Relaxed structures from a DFT study of a free-standing 0.91 nm diameter [100] nanowire of NiAl (Pm-3m); 16 atoms per repeat

They can include metastable forms, forms that only their symmetry keeps from distorting, and reference structures, such as a clean host or a free molecule. Many lattices were held, and may come from another functional.

A wire (8 Al and 8 Ni atoms), relaxed in PBEsol:
16
Lattice="2.8616 0 0 0 19.6 0 0 -9.8 16.9741" pbc="T F F"
Ni 0 4.9 4.427
Al 1.431 3.395 5.588
Al 1.431 6.405 5.588
Ni 0 2.126 7.086
Ni 0 4.9 7.094
Ni 0 7.674 7.086
Al 1.431 0.774 8.487
Al 1.431 3.496 8.487
Al 1.431 6.304 8.487
Al 1.431 9.026 8.487
Ni 0 2.126 9.888
Ni 0 4.9 9.88
Ni 0 7.674 9.888
Al 1.431 3.395 11.386
Al 1.431 6.405 11.386
Ni 0 4.9 12.547

A wire (8 Al and 8 Ni atoms), relaxed in r2SCAN:
16
Lattice="2.8616 0 0 0 19.6 0 0 -9.8 16.9741" pbc="T F F"
Ni 0 4.9 4.429
Al 1.431 3.396 5.601
Al 1.431 6.404 5.601
Ni 0 2.125 7.088
Ni 0 4.9 7.094
Ni 0 7.676 7.088
Al 1.431 0.779 8.487
Al 1.431 3.494 8.487
Al 1.431 6.306 8.487
Al 1.431 9.021 8.487
Ni 0 2.124 9.886
Ni 0 4.9 9.88
Ni 0 7.675 9.886
Al 1.431 3.396 11.373
Al 1.431 6.404 11.373
Ni 0 4.9 12.545
